Relaxed structures from a DFT study of an O vacancy near the interface of amorphous SiO2 on amorphous InGaZnO4 (model 2)

They can include metastable forms and reference structures, such as a clean host or a free molecule. Learned potentials proposed many of the starting structures, and made any amorphous part.

A periodic cell (Ga20In20O149Si35Zn20, charge +1, net moment 1 μB), relaxed in r2SCAN:
244
Lattice="11 0 0 0 11 0 0 0 26.7144" pbc="T T T"
In 8.409 5.835 0.087
O 3.501 9.085 0.075
In 10.966 9.065 0.062
Zn 9.03 1.202 0.224
O 6.991 1.511 0.197
Zn 10.764 3.542 0.564
O 7.215 4.015 0.58
O 6.667 6.93 0.719
Zn 5.873 0.175 0.869
O 6.791 9.509 0.855
O 9.718 10.59 1.024
Ga 2.533 10.533 1.061
Zn 2.673 7.589 1.197
O 9.7 7.872 1.312
O 4.226 0.067 1.729
Zn 2.395 2.541 1.694
O 3.95 6.255 1.684
O 9.592 2.457 1.786
O 1.458 9.185 1.795
O 1.084 4.086 1.949
O 1.63 0.857 2.15
O 9.096 5.377 2.083
In 8.435 9.295 2.272
Zn 10.579 0.75 2.439
Zn 10.695 6.633 2.354
In 7.927 3.461 2.562
In 5.718 6.65 2.58
O 1.474 6.849 2.941
O 3.491 3.3 3.042
In 2.818 5.25 3.142
O 6.678 2.038 3.425
O 7.456 7.64 3.444
Ga 4.595 10.224 3.363
Ga 1.671 8.601 3.616
O 8.95 10.855 3.608
In 0.11 3.613 3.705
O 6.782 5.07 3.651
O 3.583 8.71 3.66
O 6.404 10.172 3.654
Ga 8.51 6.023 3.823
Zn 4.848 2.34 3.925
Zn 1.934 0.835 4.226
O 0.153 1.657 4.25
O 3.896 0.581 4.419
Ga 7.389 0.649 4.443
O 9.209 4.109 4.351
O 4.426 6.172 4.449
O 10.056 6.779 4.47
O 0.966 10.017 4.607
O 1.576 4.646 5.049
Zn 6.886 8.672 5.065
Zn 10.113 0.137 5.173
Ga 5.791 5.103 5.317
Ga 3.735 7.644 5.456
O 1.832 7.776 5.55
O 4.706 3.534 5.634
O 8.649 1.384 5.817
O 5.059 8.938 5.905
Ga 2.828 3.604 6.03
O 6.233 0.777 6.088
In 0.271 6.337 6.122
O 8.285 9.506 6.102
O 2.367 1.809 6.168
O 6.64 6.631 6.176
In 9.173 3.33 6.298
Ga 1.108 9.469 6.444
In 4.33 10.954 6.394
O 7.143 4.124 6.454
Zn 6.139 2.546 6.911
O 0.019 10.967 6.916
O 4.004 6.712 7.128
O 9.541 5.309 7.237
Zn 7.847 0.302 7.292
Ga 0.918 1.503 7.323
O 2.715 9.893 7.251
O 10.908 3.046 7.436
Ga 7.689 5.716 7.413
O 10.869 8.297 7.422
Zn 5.602 7.786 7.502
Ga 9.04 8.739 7.552
O 2.971 4.082 7.8
O 1.118 6.129 8.198
O 4.553 0.766 8.39
Ga 2.976 5.888 8.353
O 8.103 7.364 8.407
O 7.355 2.036 8.547
Zn 3.421 2.411 8.707
O 8.415 10.079 8.742
Zn 0.03 4.552 8.751
O 1.788 1.396 8.966
O 5.433 8.938 8.968
O 7.041 5.168 9.164
Ga 0.655 7.85 9.241
In 3.509 9.85 9.166
O 2.588 7.836 9.639
O 10 1.582 9.742
Ga 8.588 2.745 9.833
Ga 8.674 6.188 9.894
Zn 9.893 10.628 9.918
In 5.879 1.294 9.996
O 4.741 3.032 10.05
O 0.551 9.629 9.971
O 3.869 5.555 10.052
Ga 5.584 4.666 10.176
O 10.263 7.159 10.214
In 7.101 8.987 10.193
Ga 0.699 2.092 10.257
O 9.413 4.421 10.301
O 1.169 3.897 10.373
O 3.414 10.775 11.008
Ga 2.727 4.414 11.21
O 7.81 7.199 11.206
O 7.588 2.168 11.283
Ga 3.46 7.321 11.252
O 6.18 10.651 11.254
O 8.807 9.831 11.449
In 1.489 10.245 11.746
O 0.783 1.224 11.828
O 5.178 7.932 11.756
O 6.001 4.824 11.96
Zn 10.086 4.703 12.32
O 2.677 5.965 12.3
In 9.604 8.04 12.281
In 7.729 0.386 12.512
O 2.675 8.583 12.479
In 4.496 9.834 12.546
O 3.051 3.408 12.688
Zn 7.005 3.414 12.818
In 6.515 6.636 12.805
O 10.72 6.401 12.865
Zn 1.352 7.245 13.342
O 0.216 9.218 13.304
O 6.335 1.786 13.529
In 1.491 2.172 13.534
O 10.622 3.208 13.691
O 8.449 4.404 13.688
O 1.951 0.097 13.893
O 8.149 7.45 13.871
In 3.32 5.024 14.159
O 5.383 10.5 14.213
O 8.362 10.707 14.254
O 5.156 6.267 14.424
Si 0.88 10.08 14.562
Si 5.559 1.012 14.73
Si 9.47 3.683 14.773
O 4.09 1.669 15.013
O 2.138 3.413 15.126
O 2.176 6.583 15.078
O 10.764 10.95 15.319
Si 8.158 7.703 15.486
Si 9.24 10.43 15.539
O 8.644 2.534 15.581
O 1.512 9.055 15.621
Si 5.243 7.288 15.73
O 4.032 8.345 15.656
O 6.614 8.106 15.796
O 9.243 8.834 15.844
O 10.153 4.629 15.924
Si 3.318 2.699 15.968
Si 2.519 7.875 16.023
O 6.371 1.244 16.116
O 4.328 3.99 16.179
O 8.465 6.448 16.446
Si 7.863 1.571 16.652
O 8.684 0.202 16.835
O 5.036 6.362 17.032
O 2.718 1.998 17.25
Si 9.561 5.501 17.17
Si 4.914 4.826 17.465
O 2.443 7.631 17.603
O 6.339 4.271 17.862
O 7.787 2.18 18.139
O 10.609 6.351 18.075
O 0.565 0.821 18.31
O 8.867 4.553 18.269
Si 1.859 1.795 18.588
Si 7.593 3.677 18.683
O 3.854 4.637 18.65
O 1.327 3.202 19.169
Si 2.583 7.922 19.186
O 9.859 9.764 19.269
Si 10.795 0.076 19.539
O 3.052 9.428 19.525
O 2.901 1.082 19.602
Si 10.87 6.597 19.679
O 1.156 7.558 19.832
O 3.673 6.954 19.857
Si 3.84 5.379 20.104
O 9.869 1.146 20.347
O 7.36 3.721 20.267
O 0.113 5.164 20.422
O 9.689 7.429 20.432
Si 2.593 10.708 20.407
O 0.993 10.625 20.55
Si 1.227 3.992 20.583
Si 9.289 8.989 20.618
O 5.258 5.22 20.798
O 2.64 4.707 20.937
O 7.698 9.052 20.982
Si 6.469 4.391 21.439
O 0.967 2.87 21.726
Si 9.382 0.597 21.802
O 9.842 9.992 21.835
O 7.763 0.542 21.92
O 3.254 10.823 21.855
Si 7.215 10.02 22.221
O 5.816 3.191 22.298
O 7.316 5.435 22.298
O 5.619 9.911 22.278
O 10.041 1.534 22.935
Si 4.38 10.66 22.983
Si 0.469 2.283 23.143
O 9.616 4.982 23.388
O 8.812 7.397 23.364
Si 8.257 5.871 23.528
O 4.924 1.062 23.578
Si 5.298 2.621 23.689
O 7.806 9.717 23.71
O 1.388 1.235 24.003
O 3.932 3.361 24.215
O 0.499 3.502 24.194
O 3.761 9.826 24.212
O 0.93 6.029 24.271
Si 8.852 8.664 24.372
Si 10.779 4.904 24.477
O 6.455 2.893 24.803
O 3.234 7.298 24.819
O 10.277 9.197 24.842
O 7.564 5.635 24.94
Si 3.972 8.662 25.304
Si 2.034 6.375 25.4
O 5.571 8.396 25.402
Si 1.187 1.279 25.624
Si 3.438 3.532 25.738
O 8.148 8.165 25.782
O 2.702 4.951 25.945
O 10.233 4.926 26.028
O 10.77 1.856 26.159
O 1.488 10.819 26.248
O 2.372 2.348 26.258
Si 6.354 2.966 26.417
Si 6.712 8.268 26.512
O 1.284 7.171 26.594
O 4.735 3.205 26.711

A periodic cell (Ga20In20O149Si35Zn20, charge +1, net moment 1 μB), relaxed in r2SCAN:
244
Lattice="11 0 0 0 11 0 0 0 26.7144" pbc="T T T"
In 8.389 5.756 0.095
O 3.506 9.021 0.144
In 10.961 9 0.055
Zn 9.004 1.126 0.22
O 6.968 1.425 0.157
O 7.23 3.922 0.548
Zn 10.709 3.48 0.598
O 6.704 6.881 0.753
Zn 5.86 0.137 0.942
O 6.757 9.449 0.911
O 9.707 10.511 0.995
Ga 2.522 10.479 1.073
Zn 2.641 7.529 1.223
O 9.704 7.775 1.294
Zn 2.337 2.523 1.673
O 3.939 6.212 1.685
O 4.196 0.033 1.78
O 9.537 2.376 1.81
O 1.422 9.145 1.808
O 1.005 4.048 1.994
O 1.583 0.82 2.116
O 9.063 5.291 2.106
Zn 10.685 6.524 2.344
In 8.455 9.196 2.263
Zn 10.532 0.685 2.432
In 7.871 3.398 2.585
In 5.702 6.627 2.588
O 1.463 6.798 2.938
O 3.48 3.273 2.968
In 2.812 5.205 3.163
O 6.584 1.972 3.39
Ga 4.539 10.235 3.435
O 7.442 7.605 3.473
Ga 1.603 8.55 3.629
O 8.921 10.773 3.558
O 6.734 5.035 3.65
O 3.506 8.736 3.724
In 0.034 3.568 3.757
Ga 8.471 5.947 3.839
O 6.332 10.145 3.755
Zn 4.785 2.365 4.003
Zn 1.905 0.741 4.135
O 0.206 1.618 4.293
Ga 7.339 0.618 4.435
O 9.133 4.024 4.407
O 4.409 6.224 4.415
O 10.035 6.713 4.431
O 3.806 0.589 4.488
O 0.884 9.976 4.607
Zn 10.101 0.089 5.139
O 1.502 4.622 5.064
Zn 6.857 8.631 5.117
Ga 5.716 5.118 5.327
Ga 3.688 7.671 5.454
O 1.758 7.752 5.547
O 4.548 3.629 5.579
O 8.622 1.289 5.662
O 5.019 8.946 5.979
Ga 2.748 3.675 6.121
In 0.208 6.319 6.111
O 6.171 0.859 6.186
O 6.61 6.658 6.185
O 8.239 9.496 6.164
In 9.03 3.192 6.402
O 7.029 4.163 6.408
O 2.486 1.837 6.496
Ga 1.057 9.445 6.458
In 4.3 10.959 6.47
O 10.988 10.956 6.932
O 3.935 6.665 7.047
Zn 6.151 2.581 7.127
O 9.513 5.251 7.139
Zn 7.872 0.31 7.296
O 2.655 9.848 7.27
Ga 0.883 1.449 7.438
O 10.876 2.971 7.423
Ga 7.677 5.685 7.386
O 10.812 8.303 7.449
Zn 5.537 7.71 7.529
Ga 8.976 8.731 7.627
O 2.753 4.159 7.898
O 8.01 2.219 8.135
O 1.017 6.122 8.185
Zn 3.324 2.309 8.432
Ga 2.918 5.978 8.383
O 8.122 7.275 8.407
O 4.447 0.496 8.55
Zn 10.973 4.516 8.587
O 5.197 2.935 8.758
O 8.351 10.046 8.829
O 1.702 1.444 9.133
O 5.364 8.657 9.13
O 7.128 5.046 9.196
Ga 0.621 7.831 9.232
In 3.503 9.687 9.191
O 2.548 7.728 9.557
Ga 8.588 2.733 9.792
Ga 5.461 4.443 9.779
O 4.167 5.756 9.831
Ga 8.686 6.124 9.876
O 0.508 9.604 10.033
Zn 9.803 10.572 10.046
O 9.572 4.387 10.136
O 9.953 1.531 10.178
O 10.264 7.128 10.235
In 5.23 1.348 10.36
In 6.993 8.932 10.373
Ga 0.683 2.048 10.517
O 1.236 3.818 10.844
O 3.51 10.755 11.041
O 7.29 2.276 11.064
Ga 3.756 7.146 11.128
O 4.628 3.343 11.205
O 7.861 7.08 11.227
O 6.104 10.689 11.297
Ga 2.928 4.022 11.644
O 8.703 9.75 11.565
In 1.576 10.181 11.73
Zn 10.709 4.712 11.887
O 5.354 7.918 11.9
O 0.949 1.162 12.09
O 2.762 8.374 12.218
O 3.082 5.781 12.286
In 9.67 7.967 12.264
In 7.616 0.484 12.449
Zn 6.719 3.496 12.575
O 10.868 6.351 12.799
In 4.414 9.739 12.757
In 6.707 6.421 12.859
Zn 1.526 7.15 13.17
O 0.359 9.091 13.303
O 2.671 3.435 13.371
O 8.056 4.715 13.437
O 6.206 1.917 13.505
O 10.367 3.536 13.572
O 9.034 0.792 13.804
O 2.477 10.547 13.786
In 0.98 2.176 13.87
O 8.21 7.569 13.868
O 5.652 10.549 14.174
In 3.444 5.107 14.324
Si 9.163 4.131 14.525
O 5.269 6.258 14.464
Si 1.175 9.914 14.486
Si 5.634 1.059 14.77
O 0.197 0.134 14.969
Si 9.55 0.047 15.11
O 2.178 6.586 15.073
O 4.167 1.58 15.235
O 8.98 9.558 15.28
O 8.318 3.062 15.397
Si 8.199 8.161 15.377
O 1.666 2.588 15.701
O 9.792 5.104 15.684
O 4.051 8.293 15.665
Si 5.316 7.283 15.759
O 6.629 8.187 15.809
O 1.473 8.997 15.773
O 6.615 1.209 16.061
Si 3.177 2.456 16.149
Si 2.537 7.829 16.079
O 3.899 4.024 16.18
O 9.211 0.838 16.467
Si 8.012 1.914 16.487
O 8.915 7.332 16.545
O 5.112 6.267 17.006
Si 9.394 5.884 17.061
Si 4.664 4.783 17.462
O 2.54 7.531 17.648
O 3.148 1.949 17.663
O 5.922 3.91 17.88
O 8.211 5.131 17.872
O 8.02 2.49 17.991
O 10.57 6.144 18.142
O 0.738 0.78 18.405
Si 7.415 3.884 18.518
O 3.623 4.846 18.664
Si 2.006 1.769 18.79
Si 2.561 7.92 19.224
O 9.864 9.766 19.247
O 1.387 3.186 19.257
O 2.977 9.455 19.483
Si 10.842 0.049 19.561
Si 10.84 6.534 19.705
O 1.109 7.524 19.785
O 2.886 1.083 19.967
O 3.629 7.042 20.04
O 7.386 3.914 20.127
Si 3.776 5.449 20.173
O 9.899 1.127 20.344
O 9.66 7.41 20.409
O 0.102 5.137 20.503
Si 2.544 10.614 20.542
Si 9.272 8.977 20.587
O 0.946 10.523 20.638
Si 1.237 3.983 20.66
O 5.237 5.22 20.742
O 7.679 9.036 20.946
O 2.63 4.73 21.044
Si 6.487 4.445 21.375
Si 9.37 0.575 21.785
O 0.96 2.852 21.783
O 9.8 9.963 21.824
O 7.748 0.523 21.886
O 3.172 10.504 21.997
O 5.884 3.22 22.24
Si 7.218 9.995 22.205
O 7.31 5.475 22.273
O 5.626 9.859 22.297
O 10.013 1.498 22.94
Si 4.395 10.6 23.023
Si 0.437 2.245 23.175
O 4.891 1.084 23.407
O 9.586 4.955 23.411
O 8.809 7.384 23.378
Si 8.238 5.866 23.532
Si 5.316 2.618 23.61
O 7.813 9.71 23.698
O 1.361 1.194 24.018
O 3.955 3.352 24.172
O 0.45 3.453 24.236
O 0.909 5.984 24.279
Si 8.847 8.657 24.379
O 3.889 9.896 24.379
Si 10.751 4.868 24.499
O 6.462 2.82 24.755
O 3.183 7.332 24.798
O 10.282 9.174 24.838
O 7.535 5.628 24.94
Si 2.029 6.352 25.386
Si 3.982 8.632 25.366
O 5.558 8.273 25.456
Si 1.187 1.239 25.641
Si 3.453 3.505 25.699
O 8.141 8.181 25.794
O 2.734 4.937 25.906
O 10.214 4.884 26.055
O 10.77 1.798 26.201
O 2.368 2.337 26.239
O 1.513 10.777 26.245
Si 6.356 2.89 26.373
Si 6.717 8.22 26.546
O 1.275 7.121 26.596
O 4.746 3.158 26.664

A periodic cell (Ga20In20O149Si35Zn20), relaxed in r2SCAN:
244
Lattice="11 0 0 0 11 0 0 0 26.7144" pbc="T T T"
In 8.401 5.763 0.086
In 0.008 9.02 0.072
Zn 9.038 1.145 0.244
O 6.995 1.434 0.176
O 3.543 9.036 0.172
Zn 10.739 3.506 0.618
O 7.256 3.935 0.55
O 6.712 6.889 0.745
O 6.828 9.471 0.904
Zn 5.914 0.151 1.01
O 9.764 10.534 0.996
Ga 2.559 10.502 1.12
Zn 2.682 7.542 1.255
O 9.749 7.803 1.306
Zn 2.372 2.53 1.727
O 3.979 6.218 1.708
O 4.242 0.035 1.816
O 9.561 2.394 1.799
O 1.459 9.159 1.831
O 1.042 4.055 2.013
O 9.093 5.312 2.089
O 1.641 0.831 2.176
In 8.508 9.221 2.273
Zn 10.724 6.547 2.355
Zn 10.586 0.712 2.453
In 7.912 3.418 2.595
In 5.74 6.64 2.604
O 1.511 6.809 2.938
O 3.533 3.294 2.994
In 2.859 5.223 3.204
O 6.624 1.987 3.392
O 7.487 7.619 3.454
Ga 4.581 10.237 3.48
O 8.957 10.818 3.536
O 6.775 5.05 3.648
Ga 1.655 8.559 3.65
O 3.558 8.728 3.726
O 6.388 10.171 3.742
In 0.086 3.585 3.788
Ga 8.521 5.969 3.833
Zn 4.831 2.366 4.027
Zn 1.946 0.813 4.275
O 0.189 1.62 4.275
Ga 7.384 0.643 4.447
O 9.175 4.053 4.397
O 4.451 6.226 4.447
O 10.098 6.724 4.414
O 3.886 0.595 4.526
O 0.935 9.987 4.629
Zn 10.105 0.056 5.149
O 1.563 4.621 5.089
Zn 6.905 8.653 5.1
Ga 5.763 5.112 5.336
O 1.821 7.734 5.542
Ga 3.743 7.681 5.491
O 4.594 3.616 5.608
O 8.672 1.338 5.657
O 5.074 8.973 5.959
O 8.373 9.523 6.029
Ga 2.795 3.606 6.141
In 0.283 6.304 6.119
O 6.668 6.69 6.146
O 6.232 0.876 6.241
O 2.377 1.794 6.292
In 9.091 3.252 6.409
O 7.073 4.182 6.398
In 4.34 0.012 6.538
Ga 1.113 9.46 6.462
O 0.005 10.956 6.949
O 9.601 5.326 7.077
O 4.021 6.67 7.101
Zn 6.195 2.615 7.217
O 2.726 9.789 7.245
Zn 7.948 0.401 7.294
Ga 7.788 5.75 7.312
Ga 0.894 1.493 7.39
O 10.904 8.296 7.432
O 10.919 3.045 7.453
Zn 5.62 7.758 7.512
Ga 9.08 8.776 7.504
O 2.818 4.098 7.91
O 8.122 2.283 8.131
O 1.132 6.122 8.231
O 8.18 7.392 8.331
Ga 3.021 5.923 8.422
O 4.313 0.575 8.593
O 8.505 10.121 8.705
Zn 3.331 2.445 8.844
Zn 0.195 4.47 8.769
O 5.433 2.867 8.934
O 5.467 8.818 9.038
O 1.564 1.451 9.106
O 7.411 5.05 9.066
Ga 0.729 7.833 9.228
In 3.514 9.71 9.205
Zn 5.619 4.622 9.586
O 2.638 7.758 9.632
Ga 8.52 2.995 9.752
Ga 8.792 6.21 9.797
Zn 10.073 10.519 9.804
O 4.107 5.676 9.951
O 0.774 9.644 9.953
O 9.631 4.471 10.191
O 10.334 7.211 10.213
In 7.163 9.015 10.194
O 9.738 1.509 10.334
In 5.209 1.329 10.489
Ga 0.562 2.019 10.509
O 3.679 2.694 10.802
O 1.052 3.828 10.762
O 7.853 7.155 11.098
O 3.652 10.66 11.128
O 7.414 2.559 11.217
Ga 3.652 7.129 11.184
O 6.424 10.799 11.206
O 8.969 9.72 11.363
Ga 2.756 4.004 11.586
O 5.319 7.862 11.795
In 1.669 10.177 11.821
In 8.249 0.656 11.902
O 0.818 1.08 12.024
Zn 10.676 4.628 12.024
O 2.896 5.768 12.264
In 9.608 7.906 12.27
O 2.81 8.42 12.418
In 6.52 6.243 12.563
Ga 6.808 3.644 12.696
In 4.67 9.665 12.694
O 10.819 6.324 12.822
Zn 1.443 7.195 13.233
O 5.738 2.264 13.263
O 2.611 3.444 13.344
O 0.305 9.063 13.287
O 10.553 3.341 13.602
O 8.061 7.209 13.721
O 8.473 0.527 13.874
In 1.195 1.944 13.884
O 8.126 4.191 13.877
O 2.072 10.859 13.949
O 5.498 10.763 14.137
In 3.299 5.1 14.317
O 5.08 6.262 14.351
Si 5.476 1.315 14.561
Si 0.88 9.956 14.558
Si 9.437 3.774 14.726
O 8.991 9.134 15.046
O 10.758 0.022 15.059
O 2.07 6.599 15.112
Si 9.138 10.74 15.086
O 4.011 1.652 15.196
Si 8.063 7.831 15.214
Si 5.187 7.279 15.628
O 6.518 8.161 15.592
O 3.95 8.332 15.606
O 1.589 2.64 15.748
O 9.053 2.577 15.745
O 6.5 1.728 15.759
O 10.001 4.926 15.757
O 1.353 9.019 15.781
Si 2.449 7.874 16.063
Si 3.104 2.516 16.183
O 3.84 4.067 16.201
O 8.611 6.958 16.444
O 8.515 0.201 16.506
Si 7.927 1.706 16.507
O 5.059 6.313 16.93
Si 9.425 5.705 17.058
Si 4.671 4.83 17.429
O 2.513 7.592 17.639
O 3.136 1.976 17.689
O 5.968 4.003 17.813
O 8.438 4.789 17.947
O 7.793 2.225 18.034
O 10.521 6.272 18.118
O 0.722 0.813 18.438
Si 7.396 3.71 18.521
O 3.678 4.869 18.678
Si 1.997 1.8 18.812
Si 2.556 7.957 19.213
O 1.385 3.22 19.272
O 9.865 9.798 19.284
O 2.97 9.492 19.487
Si 10.841 0.078 19.6
Si 10.827 6.585 19.689
O 1.11 7.559 19.79
O 2.874 1.117 19.996
O 3.638 7.081 20.018
O 7.297 3.792 20.127
Si 3.797 5.49 20.175
O 9.9 1.156 20.387
O 9.663 7.446 20.438
O 0.096 5.176 20.468
Si 9.276 9.009 20.622
Si 2.547 10.64 20.558
Si 1.236 4.033 20.663
O 0.95 10.552 20.672
O 5.245 5.269 20.79
O 2.629 4.787 21.035
O 7.686 9.076 20.986
Si 6.475 4.422 21.376
Si 9.387 0.604 21.834
O 0.965 2.912 21.802
O 9.812 9.991 21.861
O 7.766 0.554 21.957
O 3.194 10.512 22.003
O 7.384 5.415 22.237
O 5.844 3.233 22.268
Si 7.238 10.021 22.259
O 5.647 9.883 22.354
O 10.05 1.528 22.976
Si 4.395 10.613 23.053
Si 0.475 2.28 23.2
O 4.869 1.101 23.443
O 9.653 4.979 23.409
O 8.808 7.384 23.361
Si 8.277 5.848 23.512
Si 5.306 2.631 23.644
O 7.846 9.713 23.74
O 1.401 1.221 24.035
O 3.958 3.377 24.211
O 0.504 3.482 24.266
O 0.96 6.01 24.299
Si 8.879 8.636 24.389
O 3.873 9.902 24.395
Si 10.8 4.896 24.518
O 6.467 2.817 24.773
O 3.241 7.333 24.832
O 10.319 9.136 24.844
O 7.568 5.597 24.914
Si 2.071 6.37 25.418
Si 4.014 8.651 25.395
O 5.6 8.329 25.459
Si 1.222 1.258 25.664
Si 3.472 3.522 25.744
O 8.176 8.138 25.798
O 2.758 4.954 25.952
O 10.247 4.912 26.064
O 10.802 1.821 26.206
O 2.396 2.351 26.272
O 1.553 10.799 26.274
Si 6.379 2.894 26.394
O 1.316 7.149 26.616
Si 6.755 8.237 26.555
O 4.772 3.17 26.694

A periodic cell (Ga20In20O149Si35Zn20, charge +2), relaxed in HSE06:
244
Lattice="11 0 0 0 11 0 0 0 26.7144" pbc="T T T"
O 4.723 3.089 0.01
O 1.331 6.969 0.048
O 3.533 9.147 0.049
In 10.955 9.184 0.084
Zn 8.972 1.186 0.205
O 6.956 1.407 0.205
Zn 10.714 3.467 0.547
O 7.187 3.916 0.592
O 6.691 6.854 0.69
Zn 5.868 0.038 0.883
O 6.856 9.422 0.876
O 9.715 10.633 1.048
Ga 2.539 10.579 1.079
Zn 2.793 7.686 1.2
O 9.877 7.953 1.384
Zn 0.02 6.408 1.644
O 9.522 2.44 1.745
Zn 2.374 2.618 1.679
O 4.016 6.34 1.745
O 4.23 0.041 1.767
O 1.522 9.185 1.785
O 1.014 4.147 1.897
O 9.147 5.418 1.99
O 1.636 0.912 2.134
In 8.531 9.283 2.284
Zn 10.556 0.821 2.447
In 7.971 3.506 2.61
In 5.817 6.663 2.586
O 1.395 6.798 2.991
O 3.434 3.375 3.064
In 2.887 5.359 3.201
O 7.518 7.689 3.412
Ga 4.569 10.222 3.414
O 6.684 2.114 3.464
O 6.889 5.136 3.648
Ga 1.604 8.556 3.61
O 8.931 10.877 3.616
In 0.245 3.671 3.742
Ga 8.702 6.132 3.719
O 3.533 8.724 3.706
O 6.376 10.205 3.677
Zn 4.824 2.381 3.904
Zn 1.927 0.822 4.213
O 0.17 1.707 4.229
O 9.339 4.174 4.307
O 3.892 0.608 4.439
Ga 7.373 0.682 4.433
O 4.486 6.221 4.467
O 0.951 10.014 4.586
O 9.898 6.916 4.81
O 1.632 4.688 5.076
Zn 6.924 8.703 5.058
Zn 10.104 0.177 5.165
Ga 5.868 5.145 5.295
Ga 3.737 7.69 5.466
O 4.754 3.59 5.611
O 1.826 7.799 5.571
O 8.645 1.451 5.802
O 5.074 8.973 5.906
Ga 2.887 3.637 6.032
O 6.239 0.811 6.097
O 8.285 9.564 6.125
O 2.389 1.86 6.156
In 9.216 3.389 6.248
In 0.278 6.399 6.189
O 6.634 6.657 6.213
O 7.202 4.164 6.422
Ga 1.123 9.501 6.433
In 4.352 10.978 6.405
O 0.052 0.011 6.878
Zn 6.215 2.586 6.871
O 3.966 6.781 7.149
Zn 7.876 0.334 7.276
Ga 0.94 1.546 7.295
O 9.537 5.283 7.342
O 2.729 9.93 7.252
O 10.918 3.071 7.397
Ga 7.706 5.747 7.421
Zn 5.595 7.803 7.503
O 10.89 8.361 7.47
Ga 9.052 8.765 7.547
O 3.028 4.107 7.795
O 1.119 6.15 8.196
O 4.558 0.761 8.403
Ga 2.97 5.899 8.351
O 8.122 7.397 8.402
O 7.367 2.072 8.558
Zn 3.428 2.427 8.724
Zn 10.994 4.579 8.739
O 8.419 10.104 8.743
O 1.783 1.444 8.945
O 5.435 8.941 8.983
O 6.989 5.24 9.152
In 3.526 9.853 9.16
Ga 0.629 7.898 9.274
O 9.995 1.624 9.749
O 2.553 7.879 9.665
Ga 8.576 2.766 9.868
Ga 8.643 6.22 9.904
Zn 9.868 10.669 9.946
In 5.9 1.314 9.973
O 4.789 3.041 10.009
O 0.509 9.658 10.025
O 3.821 5.559 10.066
Ga 0.698 2.12 10.239
Ga 5.555 4.697 10.174
O 10.241 7.171 10.219
In 7.111 9.026 10.173
O 1.138 3.928 10.332
O 9.339 4.448 10.342
O 3.389 10.757 10.993
Ga 2.635 4.492 11.223
O 7.767 7.248 11.198
O 6.158 10.672 11.223
O 7.571 2.154 11.293
Ga 3.395 7.37 11.284
O 8.764 9.855 11.455
O 0.817 1.266 11.806
O 5.117 7.946 11.774
In 1.47 10.278 11.766
O 6.014 4.853 11.942
O 2.608 6.019 12.311
In 9.548 8.075 12.297
Zn 10.003 4.741 12.389
In 7.664 0.386 12.533
O 2.64 8.633 12.506
In 4.468 9.85 12.53
O 2.986 3.474 12.677
Zn 6.97 3.425 12.825
In 6.455 6.667 12.797
O 10.661 6.447 12.862
O 0.176 9.24 13.305
Zn 1.286 7.291 13.378
O 6.299 1.793 13.527
In 1.459 2.199 13.534
O 10.597 3.203 13.697
O 8.424 4.368 13.72
O 1.872 0.137 13.901
O 8.091 7.424 13.866
In 3.258 5.047 14.175
O 5.351 10.517 14.181
O 8.339 10.669 14.231
O 5.103 6.253 14.419
Si 0.829 10.098 14.571
Si 5.517 1.021 14.722
Si 9.447 3.639 14.794
O 4.052 1.68 14.991
O 2.116 3.423 15.118
O 2.135 6.603 15.078
O 10.704 10.927 15.349
Si 8.124 7.658 15.486
Si 9.184 10.393 15.537
O 8.63 2.471 15.572
O 1.5 9.072 15.599
Si 5.2 7.26 15.737
O 4.011 8.337 15.655
O 6.585 8.049 15.81
O 9.201 8.798 15.824
O 10.131 4.575 15.944
Si 3.285 2.697 15.965
Si 2.494 7.891 16.021
O 6.325 1.242 16.105
O 4.281 3.984 16.193
O 8.469 6.411 16.434
Si 7.821 1.536 16.646
O 8.597 0.145 16.826
O 4.963 6.341 17.034
O 2.683 1.976 17.228
Si 9.553 5.47 17.179
Si 4.917 4.8 17.462
O 2.404 7.642 17.592
O 6.384 4.279 17.729
O 7.763 2.161 18.121
O 10.604 6.322 18.072
O 0.565 0.8 18.319
O 8.866 4.531 18.288
Si 1.861 1.766 18.587
Si 7.568 3.666 18.636
O 3.961 4.559 18.717
O 1.348 3.171 19.18
Si 2.581 7.893 19.175
O 9.882 9.741 19.271
Si 10.81 0.054 19.55
O 3.056 9.39 19.522
O 2.919 1.042 19.572
Si 10.875 6.563 19.673
O 3.685 6.917 19.803
O 1.17 7.506 19.835
Si 3.852 5.36 20.133
O 7.241 3.709 20.195
O 9.876 1.116 20.355
O 0.102 5.128 20.41
O 9.709 7.407 20.428
Si 2.611 10.679 20.39
Si 1.226 3.973 20.581
Si 9.314 8.964 20.612
O 1.014 10.613 20.554
O 2.623 4.708 20.932
O 5.214 5.245 20.936
O 7.728 9.017 20.977
Si 6.466 4.385 21.434
O 0.969 2.866 21.737
Si 9.394 0.565 21.805
O 9.86 9.964 21.833
O 3.292 10.794 21.828
O 7.78 0.497 21.941
O 7.418 5.411 22.198
Si 7.248 9.97 22.221
O 5.889 3.177 22.331
O 5.655 9.848 22.265
O 10.045 1.514 22.934
Si 4.417 10.609 22.947
Si 0.468 2.264 23.14
O 9.664 4.959 23.385
O 8.87 7.358 23.36
O 4.969 1.004 23.546
Si 8.298 5.838 23.466
Si 5.341 2.558 23.683
O 7.832 9.656 23.713
O 1.379 1.206 23.997
O 3.962 3.277 24.208
O 0.51 3.469 24.213
O 3.793 9.761 24.167
O 0.963 5.994 24.36
Si 8.885 8.615 24.374
Si 10.801 4.875 24.491
O 6.466 2.811 24.831
O 7.534 5.571 24.835
O 3.22 7.28 24.926
O 10.295 9.166 24.867
Si 4.001 8.651 25.303
O 5.594 8.367 25.432
Si 2.077 6.287 25.487
Si 1.168 1.26 25.609
Si 3.463 3.443 25.72
O 8.185 8.08 25.775
O 2.787 4.878 25.957
O 10.214 4.901 26.033
O 10.745 1.815 26.14
O 2.354 2.313 26.249
O 1.473 10.81 26.261
Si 6.333 2.853 26.437
Si 6.76 8.207 26.51
In 8.3 5.662 26.706
